Relaxed surfaces of Ca3Sc2Si3O12 (Ia-3d)

Miller indices refer to the conventional cell with roughly a = 12.2 Å. A slab's termination, or an adsorbate's site, needn't be the most stable one. Unless it was free, the lattice is the bulk crystal's, which may come from another functional.

A (411) slab (48 Ca, 192 O, 32 Sc and 48 Si atoms), relaxed in r2SCAN with the first 114 atoms held:
320
Lattice="17.313 0 0 -8.6565 18.3632 0 0 0 26.5794" pbc="T T F"
O 2.607 4.232 11.24
O -3.304 9.578 11.192
O 0.937 10.373 11.341
O 6.848 13.289 11.328
O 4.24 17.709 11.354
Sc 4.328 3.061 11.48
Sc 12.985 3.061 11.48
O 7.632 10.414 11.488
Sc 0 12.242 11.48
Sc 8.656 12.242 11.48
O 9.681 14.07 11.472
O 13.073 6.775 11.606
O 10.465 11.195 11.632
O -0.937 14.112 11.619
O 6.049 1.889 11.72
Si 1.082 4.081 11.841
Ca 9.739 4.081 11.841
O 5.113 7.431 11.838
Ca -5.41 13.262 11.841
Si 3.246 13.262 11.841
O 3.304 14.906 11.768
O -3.392 14.782 11.856
O -7.872 16.779 11.897
O 10.377 6.381 12
O 6.137 15.604 12.146
O 0.088 17.435 12.129
Ca 2.164 0.51 12.201
Ca 10.821 0.51 12.201
Si 2.164 9.692 12.201
Si 10.821 9.692 12.201
O 8.744 1.948 12.274
O 14.794 3.779 12.256
O 1.721 13.002 12.403
O 0.784 2.605 12.506
O 5.265 4.602 12.547
O 11.96 4.477 12.635
Ca 3.246 6.121 12.562
Si 11.903 6.121 12.562
O -3.544 11.952 12.565
Ca 1.082 15.303 12.562
Si 9.739 15.303 12.562
O -2.607 17.494 12.683
O 7.72 5.272 12.784
O 1.809 8.188 12.771
O 4.416 12.608 12.797
O 1.025 5.313 12.931
Sc 0 7.141 12.923
Sc 8.656 7.141 12.923
O -1.025 8.969 12.915
Sc -4.328 16.323 12.923
Sc 4.328 16.323 12.923
O 12.897 1.674 13.049
O -1.809 6.094 13.075
O 9.593 9.011 13.062
O 5.353 9.805 13.21
O -6.049 15.151 13.163
O 3.544 2.331 13.281
Ca -3.246 8.161 13.284
Si 5.41 8.161 13.284
O 12.048 9.681 13.298
O -0.784 11.678 13.34
Si -1.082 17.343 13.284
Ca 7.574 17.343 13.284
O 15.592 1.28 13.443
Si -2.164 4.591 13.644
Si 6.492 4.591 13.644
O 2.519 10.503 13.589
O 8.569 12.334 13.572
Ca -2.164 13.772 13.644
Ca 6.492 13.772 13.644
O 8.569 15.21 13.717
O 2.519 17.042 13.699
O 6.936 7.902 13.846
O -0.784 15.867 13.949
Ca 5.41 1.02 14.005
Si 14.067 1.02 14.005
O 12.2 6.851 14.007
Si -1.082 10.202 14.005
Ca 7.574 10.202 14.005
O -5.265 17.864 13.99
O 11.264 12.393 14.126
O 5.353 17.74 14.078
O 0.937 0.171 14.227
O 6.848 3.087 14.214
O 4.24 7.508 14.24
O 7.632 0.212 14.373
Sc 0 2.04 14.366
Sc 8.656 2.04 14.366
O 9.681 3.868 14.358
Sc -4.328 11.222 14.366
Sc 4.328 11.222 14.366
O 10.465 0.993 14.518
O -0.937 3.91 14.504
O 4.416 14.936 14.492
O -2.607 10.05 14.606
Si 3.246 3.061 14.726
Ca 11.903 3.061 14.726
O 13.921 4.58 14.741
O 3.304 4.704 14.653
Ca 1.082 12.242 14.726
Si 9.739 12.242 14.726
O -3.544 15.593 14.724
O 9.441 6.577 14.782
O 1.721 14.542 14.885
O 6.137 5.402 15.032
O 0.088 7.234 15.014
Ca 2.164 8.672 15.087
Ca 10.821 8.672 15.087
O 6.137 11.941 15.142
Si -6.492 17.853 15.087
Si 2.164 17.853 15.087
O 0.088 10.109 15.159
O 1.721 2.801 15.289
O 9.441 10.766 15.392
O 12.755 5.053 7.515
O 7.703 14.069 7.506
O 6.973 3.5 7.644
Ca 7.75 1.044 7.725
O -0.13 14.311 7.717
O 1.87 0.868 7.79
O -0.63 2.074 7.819
Si 6.541 6.673 7.817
Ca -1.927 15.772 7.947
O 11.171 12.778 8.047
Ca 6.572 16.038 8.027
O -0.535 17.383 8.005
Si 0.252 0.782 8.137
Ca 14.194 1.92 8.081
O 2.628 13.907 8.122
O 8.155 17.748 8.075
O 12.098 1.784 8.238
O -2.001 4.25 8.257
O -0.573 10.428 8.269
Si 14.121 5.3 8.405
O 5.981 12.133 8.417
Ca -1.214 12.351 8.399
Si 7.379 12.811 8.39
O 9.536 2.238 8.479
Sc 8.686 4.062 8.518
O 12.483 9.588 8.489
O 3.688 10.433 8.542
Sc 3.977 12.381 8.546
Sc 0.059 4.042 8.635
O 5.696 1.552 8.709
O 1.959 3.24 8.723
O 0.968 5.78 8.653
Si 1.114 14.149 8.74
O -4.126 16.66 8.683
O 7.743 5.959 8.778
O 5.186 6.739 8.763
Sc -4.519 13.249 8.837
Si 11.839 5.286 8.922
O -2.771 6.744 8.932
Ca 9.81 14.31 8.915
O 5.289 17.758 8.915
Si 6.133 3.047 8.954
Ca 3.246 5.162 8.963
O 11.678 6.849 9.001
O 1.076 8.448 9.017
Ca 1.472 10.56 8.959
Ca 10.724 10.681 9.088
Si 10.879 1.588 9.235
Si 2.195 1.719 9.186
O 8.708 9.329 9.239
O -6.873 16.576 9.215
O 10.401 4.702 9.321
O 8.572 12.336 9.317
O -2.597 14.005 9.348
O 0.74 12.778 9.594
O 5.347 14.847 9.591
Ca 3.421 16.115 9.648
O 10.552 0.048 9.747
O 5.058 3.988 9.696
Si 1.142 7.049 9.717
Ca 9.694 7.378 9.748
Sc 4.157 8.622 9.662
Si -5.33 16.301 9.689
O 13.157 4.628 9.8
Sc 12.876 8.358 9.775
O 1.236 15.467 9.758
O 0.71 1.041 9.854
O 6.026 9.274 9.853
O -5.39 14.665 9.915
O 7.747 15.453 9.947
Sc 0.118 17.248 9.867
Ca -1.002 9.261 9.997
O 7.743 0.668 10.13
O 7.522 3.262 10.138
Sc 8.721 17.162 10.089
O -4.396 11.868 10.196
O -1.713 16.23 10.213
Ca -3.136 18.161 10.236
O 3.293 1.522 10.333
O 2.696 6.882 10.262
O 14.094 1.642 10.369
Si 7.571 9.214 10.368
O 3.597 12.542 10.44
Si 5.455 18.328 10.425
O -1.74 11.531 10.59
O 11.174 2.384 10.714
O -0.095 4.097 10.66
Ca 6.348 5.955 10.803
O -0.096 6.983 10.836
Si -2.167 14.771 10.764
Si 6.464 14.781 10.77
Ca -2.139 5.743 10.901
O 11.133 8.862 10.853
O 7 18.1 10.981
O 7.869 7.734 11.102
Si -3.23 11.196 11.147
O -5.062 17.12 11.107
Si 7.566 1.866 11.158
O 3.426 9.652 11.187
Ca 5.339 11.099 11.183
Ca 16.154 2.045 11.325
Ca 1.093 5.032 15.316
O 3.286 12.565 15.314
Si 3.221 14.166 15.303
O 13.782 1.772 15.421
Si 9.738 5.093 15.423
Ca -5.484 14.354 15.415
O -3.358 12.751 15.461
O -6.819 16.349 15.603
Sc 12.929 6.019 15.693
O -0.881 13.434 15.66
Sc 4.341 6.178 15.812
O 9.667 13.437 15.812
O 7.633 17.113 15.829
Sc -0.078 15.354 15.887
O 0.944 17.156 15.923
O 4.197 2.776 16.032
O 4.359 9.856 16.017
Sc 8.692 15.335 15.973
O -3.397 17.967 16.047
O 11.247 4.998 16.069
Ca 7.529 7.03 16.099
O -2.583 7.233 16.074
O 6.791 14.295 16.089
Si -3.238 16.367 16.131
O 16.58 1.464 16.184
O 7.114 9.345 16.183
O 3.382 17.801 16.186
Si -0.903 7.427 16.262
O 12.207 10.571 16.266
Ca 5.383 16.446 16.3
O 2.522 0.341 16.429
O 8.669 2.136 16.448
Si -2.1 12.748 16.529
O 8.662 5.003 16.65
O 2.586 7.017 16.598
Si 6.463 12.75 16.557
O -1.731 16.155 16.699
Ca 6.619 3.447 16.781
O 11.324 2.244 16.915
Ca 15.248 3.27 16.912
O 5.465 7.528 16.854
O 12.068 7.619 16.876
Si 5.607 9.182 16.854
Si 7.631 18.358 16.926
Ca 7.585 0.064 16.951
O 3.127 14.42 16.951
O -1.673 11.291 17.106
O -4.365 15.582 17.079
Sc 13.087 1.051 17.213
O -0.828 8.685 17.2
Sc 8.63 10.303 17.191
Sc 0.133 10.432 17.152
O 1.329 12.195 17.227
O -0.933 6.024 17.251
O 9.549 8.25 17.281
O 2.101 4.372 17.374
O 7.716 12.058 17.355
O 6.086 18.309 17.418
Si 3.575 3.643 17.47
O 4.666 4.834 17.544
O 13.8 5.204 17.467
O 1.849 9.35 17.528
Ca -3.133 9.464 17.521
Ca 1.123 1.909 17.634
Si 9.855 1.962 17.59
O 5.245 12.773 17.644
Sc 4.388 0.684 17.713
O 6.184 1.571 17.731
Si -2.545 6.438 17.738
Si 10.786 7.393 17.764
Si 11.855 11.238 17.751
O -5.415 12.95 17.79
Si 1.808 13.628 17.826
O 0.787 14.861 17.793
O 9.249 15.239 17.843
O -2.459 13.595 17.874
Ca 3.667 10.891 18.023
Ca 2.152 16.839 17.951
Ca -6.691 16.991 18.01
Si 2.261 7.813 18.065
O 10.267 10.98 18.123
Ca 9.547 13.186 18.123
O -8.551 18.296 18.055
O 9.745 0.492 18.224
O 13.646 2.528 18.261
Ca 12.062 3.941 18.336
O 5.624 9.78 18.325
O -0.374 3.549 18.364
Sc -4.077 14.278 18.431
O 3.342 2.424 18.457
Sc 0.644 5.107 18.548
O 4.345 16.122 18.467
O 9.777 3.219 18.685
Sc 8.952 5.015 18.655
Sc 4.389 14.283 18.664
O 10.669 6.207 18.786
O 7.567 6.523 18.758
O 1.068 7.013 18.798
O -2.826 7.485 18.828
O -4.433 10.652 18.799
O -4.782 17.654 18.875
Ca 5.291 6.774 18.988
O 3.511 7.943 19.031
O 7.033 5.147 19.094
O 2.693 13.337 19.161

A (110) slab (24 Ca, 96 O, 16 Sc and 24 Si atoms), relaxed in r2SCAN with the first 82 atoms held:
160
Lattice="10.602 0 0 -3.534 9.9957 0 0 0 32.333" pbc="T T F"
O 6.494 1.534 11.838
O 5.875 8.461 11.838
O 9.409 1.446 11.991
O 2.96 8.549 11.991
Ca 2.65 1.874 12.136
Si 6.184 3.124 12.136
O 4.583 3.501 12.078
O 7.786 6.495 12.078
Si 6.184 6.872 12.136
Ca -0.883 8.121 12.136
O 4.108 0.088 12.775
O -2.341 9.908 12.775
O -1.287 4.055 12.863
O 3.054 5.941 12.863
Ca 7.951 0 13.218
Si -0.883 2.499 13.218
Ca 0.883 4.998 13.218
Si 2.65 7.497 13.218
O 0.718 2.638 13.573
O 1.049 7.358 13.573
O 6.588 3.594 13.661
O 5.781 6.402 13.661
Si 4.417 0.625 14.3
Ca 4.417 4.373 14.3
Ca 7.951 5.623 14.3
Si -2.65 9.371 14.3
O 8.829 1.857 14.446
O 3.528 2.009 14.358
O -1.761 7.987 14.358
O 3.54 8.139 14.446
O 6.019 0.863 14.598
O 6.35 9.133 14.598
O 2.247 4.537 15.294
O -0.48 5.459 15.294
Sc 1.767 2.499 15.382
Sc 7.068 2.499 15.382
Sc 0 7.497 15.382
Sc 5.301 7.497 15.382
O 1.287 0.461 15.47
O 0.48 9.535 15.47
O 8.117 4.135 16.166
O 4.252 5.861 16.166
O 5.307 3.141 16.319
O 7.062 6.854 16.319
O 0.006 2.989 16.407
O 1.761 7.007 16.407
Ca 9.718 0.625 16.464
Si -0.883 4.373 16.464
Si 2.65 5.623 16.464
Ca 2.65 9.371 16.464
O 7.548 1.404 17.103
O 4.821 8.592 17.103
O 2.816 2.36 17.191
O -1.049 7.635 17.191
Ca 2.65 0 17.546
Si 4.417 2.499 17.546
Ca 6.184 4.998 17.546
Si -2.65 7.497 17.546
O 4.821 0.943 17.902
O -3.054 9.053 17.902
O -0.574 4.91 17.99
O 2.341 5.086 17.99
Si 7.951 1.874 18.628
Ca 0.883 3.124 18.628
Ca 0.883 6.872 18.628
Si 4.417 8.121 18.628
O 9.553 1.497 18.686
O 2.816 8.499 18.686
O 4.727 3.552 18.774
O 7.642 6.444 18.774
O 7.642 3.464 18.926
O 4.727 6.532 18.926
O 1.761 1.132 19.622
O 0.006 8.863 19.622
Sc 0 0 19.71
Sc 5.301 0 19.71
Sc -1.767 4.998 19.71
Sc 3.534 4.998 19.71
O 7.062 1.132 19.798
O 5.307 8.863 19.798
O 2.341 3.464 20.495
O -0.574 6.532 20.495
O 0.538 0.471 7.035
O 9.18 2.485 7.32
O 3.619 2.114 7.569
Ca 2.552 4.117 7.625
Ca 5.514 8.98 7.603
O -1.377 7.751 7.678
O 3.569 7.845 7.659
Si -0.236 1.57 7.883
Ca -0.984 4.601 7.86
Ca -0.972 9.959 8.145
O 0.898 2.784 8.414
O 0.91 5.581 8.402
O 6.591 7.299 8.35
O 6.135 2.717 8.618
Si 4.567 2.445 8.841
Si -2.451 7.42 8.803
Si 2.853 8.179 9.022
O 9.705 0.664 9.131
Ca 6.145 5.096 9.12
O 1.136 8.254 9.223
O 4.042 4.025 9.258
O 8.356 5.805 9.268
Si 1.021 6.606 9.63
O 3.33 9.608 9.61
Ca 7.89 1.89 9.791
O 2.706 6.679 9.917
O 4.204 1.298 9.982
O -2.226 8.553 10.018
Si 0.759 2.994 10.092
O -0.774 3.534 10.082
O 1.192 1.512 10.541
O 0.06 6.353 10.913
O 7.102 3.868 11.005
O 1.747 3.97 10.956
Sc 3.608 5.066 11.044
O 5.358 6.027 11.017
Sc 7.029 9.922 11.014
Sc 5.428 0.053 11.082
Sc 8.809 4.996 11.091
O 4.271 1.507 20.746
Si 2.684 1.889 20.744
O -0.537 3.597 20.725
Si -0.922 8.108 20.725
O -2.521 8.477 20.719
Ca 6.154 3.103 20.79
O 2.318 6.434 20.753
Ca 6.208 6.893 20.806
O 10.132 0.948 21.516
O 4.696 4.87 21.474
O 7.696 5.136 21.473
O 2.291 9.103 21.497
Si -0.873 2.486 21.878
Si 2.636 7.559 21.915
Ca 0.794 5.145 22.039
Ca 7.971 0.016 22.189
O -0.466 8.617 22.179
O 2.267 1.42 22.287
O 8.142 2.417 22.259
O 4.238 7.618 22.266
Ca 4.503 0.48 22.986
Si 4.332 4.46 23.041
Si 8.022 5.596 23.048
Ca -2.68 9.376 22.993
O 7.162 7.013 23.13
O 0.051 2.971 23.179
O 5.087 2.993 23.195
O 1.708 7.16 23.207
O 2.702 4.137 23.267
O -1.015 6.018 23.33
Sc 1.82 2.533 23.767
O 6.536 0.761 23.856
Sc 6.948 2.61 23.912
Sc 5.373 7.436 23.932
Sc -0.109 7.735 23.906
O 5.872 9.274 23.879
O 7.584 4.511 24.138
O 4.729 5.52 24.159
O -0.699 9.478 24.524

A (332) slab (48 Ca, 192 O, 32 Sc and 48 Si atoms), relaxed in r2SCAN with the first 128 atoms held:
320
Lattice="17.313 0 0 0 20.3013 0 0 0 25.3818" pbc="T T F"
O 13.769 3.743 10.925
O 12.048 9.825 10.909
O 5.353 9.975 10.882
O 3.544 13.894 10.925
O 5.265 19.975 10.909
O 11.96 20.125 10.882
O 6.848 1.924 11.005
O 14.706 6.531 11.009
O 10.465 12.074 11.005
O 2.607 16.682 11.009
Si 3.246 2.307 11.347
Ca 11.903 2.307 11.347
O 16.529 4.487 11.275
Ca 5.41 12.458 11.347
Si 14.067 12.458 11.347
O 0.784 14.637 11.275
O 0.088 6.884 11.441
O 17.225 17.034 11.441
O 1.721 2.889 11.558
O 4.416 3.446 11.555
O 9.593 9.522 11.552
O 15.592 13.04 11.558
O 12.897 13.597 11.555
O 7.72 19.672 11.552
Si 6.492 0.461 11.673
Si 15.149 0.461 11.673
O 9.681 1.477 11.662
Sc 4.328 5.537 11.673
Sc 12.985 5.537 11.673
O 16.288 9.597 11.684
Si 2.164 10.612 11.673
Si 10.821 10.612 11.673
O 7.632 11.627 11.662
Sc 4.328 15.687 11.673
Sc 12.985 15.687 11.673
O 1.025 19.747 11.684
O 16.376 1.552 11.794
O 4.24 7.627 11.791
O 6.936 8.184 11.788
O 0.937 11.702 11.794
O 13.073 17.778 11.791
O 10.377 18.335 11.788
O 8.569 4.19 11.905
O 8.744 14.341 11.905
Si 5.41 8.766 11.999
Ca 14.067 8.766 11.999
Ca 3.246 18.917 11.999
Si 11.903 18.917 11.999
O 9.441 6.587 12.071
O 7.872 16.737 12.071
O 11.264 4.542 12.337
O 1.809 9.15 12.341
O 6.049 14.693 12.337
O 15.504 19.3 12.341
O 13.921 1.249 12.437
O 12.2 7.33 12.421
O 3.392 11.399 12.437
O 5.113 17.481 12.421
O 3.304 1.099 12.463
O 14.009 11.249 12.463
Ca 1.082 5.075 12.652
Si 9.739 5.075 12.652
O 6.137 5.583 12.73
Si 7.574 15.226 12.652
Ca 16.231 15.226 12.652
O 11.176 15.733 12.73
Ca 6.492 3.23 12.978
Ca 15.149 3.23 12.978
Sc 0 8.305 12.978
Sc 8.656 8.305 12.978
Ca 2.164 13.38 12.978
Ca 10.821 13.38 12.978
Sc 0 18.456 12.978
Sc 8.656 18.456 12.978
O 6.137 0.877 13.226
O 11.176 11.027 13.226
Ca 1.082 1.384 13.304
Si 9.739 1.384 13.304
Si 7.574 11.535 13.304
Ca 16.231 11.535 13.304
O 13.921 5.211 13.519
O 3.304 5.361 13.493
O 5.113 9.28 13.535
O 3.392 15.361 13.519
O 14.009 15.511 13.493
O 12.2 19.431 13.535
O 11.264 1.918 13.619
O 15.504 7.46 13.615
O 6.049 12.068 13.619
O 1.809 17.611 13.615
O 7.872 10.023 13.885
O 9.441 20.174 13.885
Ca 3.246 7.844 13.957
Si 11.903 7.844 13.957
Si 5.41 17.994 13.957
Ca 14.067 17.994 13.957
O 8.569 2.27 14.051
O 8.744 12.42 14.051
O 16.376 4.908 14.162
O 10.377 8.426 14.168
O 13.073 8.983 14.165
O 0.937 15.058 14.162
O 6.936 18.577 14.168
O 4.24 19.134 14.165
Sc 4.328 0.923 14.283
Sc 12.985 0.923 14.283
O 9.681 4.983 14.294
Si 6.492 5.998 14.283
Si 15.149 5.998 14.283
O 1.025 7.013 14.272
Sc 4.328 11.073 14.283
Sc 12.985 11.073 14.283
O 7.632 15.133 14.294
Si 2.164 16.149 14.283
Si 10.821 16.149 14.283
O 16.288 17.164 14.272
O 4.416 3.013 14.401
O 1.721 3.57 14.398
O 7.72 7.088 14.404
O 12.897 13.164 14.401
O 15.592 13.721 14.398
O 9.593 17.239 14.404
O 17.225 9.727 14.515
O 0.088 19.877 14.515
Si 3.246 4.153 14.609
Ca 11.903 4.153 14.609
Ca 5.41 14.303 14.609
Si 14.067 14.303 14.609
O 10.41 5.531 7.463
O 6.903 15.681 7.463
Sc 9.006 6.998 7.735
Sc 8.307 17.149 7.735
Ca 11.488 2.623 7.794
Ca 5.825 12.773 7.794
O 5.865 0.864 8.029
O 6.959 7.137 8.023
O 9.515 8.967 7.98
O 11.448 11.015 8.029
O 10.354 17.287 8.023
O 7.798 19.118 7.98
Ca 2.26 2.35 8.132
Sc 0.064 7.279 8.089
Ca 15.053 12.501 8.132
Sc 17.249 17.43 8.089
Si 7.329 0.317 8.232
O 13.575 4.306 8.224
Si 9.984 10.468 8.232
O 3.738 14.456 8.224
O 11.124 0.507 8.297
O 3.487 4.268 8.274
O 1.783 6.473 8.304
O 6.189 10.657 8.297
O 13.826 14.419 8.274
O 15.53 16.623 8.304
Ca 16.029 0.687 8.447
Ca 1.284 10.838 8.447
O 4.412 8.087 8.558
O 12.901 18.238 8.558
Ca 13.771 6.534 8.696
Si 5.542 7.013 8.724
O 12.332 8.22 8.67
Ca 3.542 16.684 8.696
Si 11.771 17.164 8.724
O 4.981 18.371 8.67
O 8.442 1.247 8.806
O 8.871 11.397 8.806
O 1.054 3.956 8.96
Si 2.273 5.054 9.015
O 16.259 14.106 8.96
Si 15.04 15.204 9.015
O 13.135 1.964 9.128
O 15.63 2.747 9.135
Si 10.594 5.257 9.08
O 16.217 6.145 9.076
Sc 12.945 9.917 9.135
Sc 4.563 10.113 9.105
O 4.178 12.115 9.128
O 1.683 12.897 9.135
Si 6.719 15.408 9.08
O 1.096 16.295 9.076
Sc 4.368 20.068 9.135
Sc 12.75 20.264 9.105
O 0.179 8.861 9.268
O 17.134 19.011 9.268
O 0.715 1.072 9.396
Ca 5.43 3.286 9.364
Si 14.102 3.289 9.356
O 10.404 3.681 9.438
O 7.436 4.126 9.368
O 16.598 11.222 9.396
Si 3.211 13.44 9.356
Ca 11.883 13.436 9.364
O 6.909 13.832 9.438
O 9.877 14.276 9.368
O 9.395 6.374 9.498
O 14.837 9.201 9.519
O 7.918 16.525 9.498
O 2.476 19.352 9.519
O 3.553 1.75 9.806
O 5.387 5.892 9.808
O 13.76 11.9 9.806
O 11.926 16.043 9.808
O 11.892 5.825 9.864
O 5.421 15.976 9.864
Si 16.276 9.725 10.051
O 2.561 10.148 10.109
Si 1.037 19.875 10.051
O 14.752 20.299 10.109
Ca 7.59 9.949 10.167
Ca 9.723 20.1 10.167
Sc 8.539 2.897 10.295
Sc 8.774 13.048 10.295
Sc 17.296 2.865 10.399
Sc 0.017 13.015 10.399
O 2.586 5.551 10.543
Ca 2.213 7.837 10.467
O 14.727 15.702 10.543
Ca 15.1 17.987 10.467
Ca 10.915 7.803 10.6
Ca 6.398 17.954 10.6
Si 16.214 6.007 10.743
Si 1.099 16.157 10.743
Ca 7.535 5.912 10.864
Ca 9.778 16.063 10.864
O 16.51 1.963 14.565
O 0.803 12.114 14.565
O 2.636 10.08 14.847
O 14.677 20.231 14.847
O 13.708 2.764 15.02
O 6.862 4.601 14.971
O 11.969 6.566 14.969
O 5.266 6.788 15.01
O 3.605 12.915 15.02
O 10.451 14.751 14.971
O 5.344 16.716 14.969
O 12.047 16.939 15.01
Si 16.203 0.475 15.251
O 2.58 0.926 15.321
Si 1.11 10.626 15.251
O 14.733 11.077 15.321
Ca 7.637 0.525 15.439
Ca 9.676 10.675 15.439
Sc 0.037 3.548 15.734
Sc 8.538 3.576 15.737
Sc 8.775 13.727 15.737
Sc 17.276 13.698 15.734
O 14.752 6.42 15.822
Ca 9.585 6.803 15.847
O 2.561 16.571 15.822
Ca 7.728 16.954 15.847
Si 1.042 6.858 15.938
Ca 6.428 8.71 15.902
Ca 15.549 8.888 15.941
Si 16.271 17.009 15.938
Ca 10.885 18.86 15.902
Ca 1.764 19.038 15.941
O 12.015 0.622 16.052
O 3.608 4.735 16.065
O 5.298 10.773 16.052
O 13.705 14.886 16.065
O 5.434 0.248 16.157
O 11.879 10.399 16.157
O 10.529 2.941 16.269
O 2.527 7.405 16.276
O 6.784 13.091 16.269
O 14.786 17.555 16.276
O 0.732 5.333 16.437
O 16.581 15.484 16.437
Si 10.708 1.403 16.488
O 7.302 2.39 16.491
Si 6.605 11.553 16.488
O 10.011 12.541 16.491
Si 14.046 3.206 16.629
Si 3.266 13.356 16.629
Sc 12.947 6.456 16.681
O 17.18 7.632 16.718
Sc 4.366 16.606 16.681
O 0.133 17.783 16.718
O 9.546 0.401 16.768
O 16.253 0.402 16.83
Ca 5.305 3.284 16.793
O 15.554 3.832 16.773
O 13.008 4.53 16.822
O 1.06 10.553 16.83
O 7.767 10.552 16.768
Ca 12.008 13.434 16.793
O 1.759 13.982 16.773
O 4.305 14.681 16.822
Si 2.319 1.459 16.941
Sc 4.281 6.56 16.853
Si 12.198 9.086 16.938
Si 14.994 11.61 16.941
Sc 13.032 16.711 16.853
Si 5.115 19.237 16.938
O 1.141 2.543 16.978
O 16.172 12.694 16.978
O 8.648 5.037 17.242
O 7.759 7.431 17.229
O 11.127 7.943 17.166
O 13.593 8.411 17.244
O 8.665 15.188 17.242
O 9.554 17.582 17.229
O 6.186 18.094 17.166
O 3.72 18.562 17.244
Ca 3.207 9.953 17.317
Ca 14.106 20.104 17.317
O 4.8 8.308 17.364
O 12.513 18.459 17.364
O 3.696 1.997 17.541
Si 7.383 5.943 17.524
O 13.617 12.148 17.541
Si 9.93 16.094 17.524
O 13.737 2.015 17.622
Ca 16.231 5.822 17.565
O 3.576 12.166 17.622
Ca 1.082 15.973 17.565
O 1.799 0.133 17.699
O 15.514 10.284 17.699
O 5.934 5.409 17.811
O 11.379 15.56 17.811
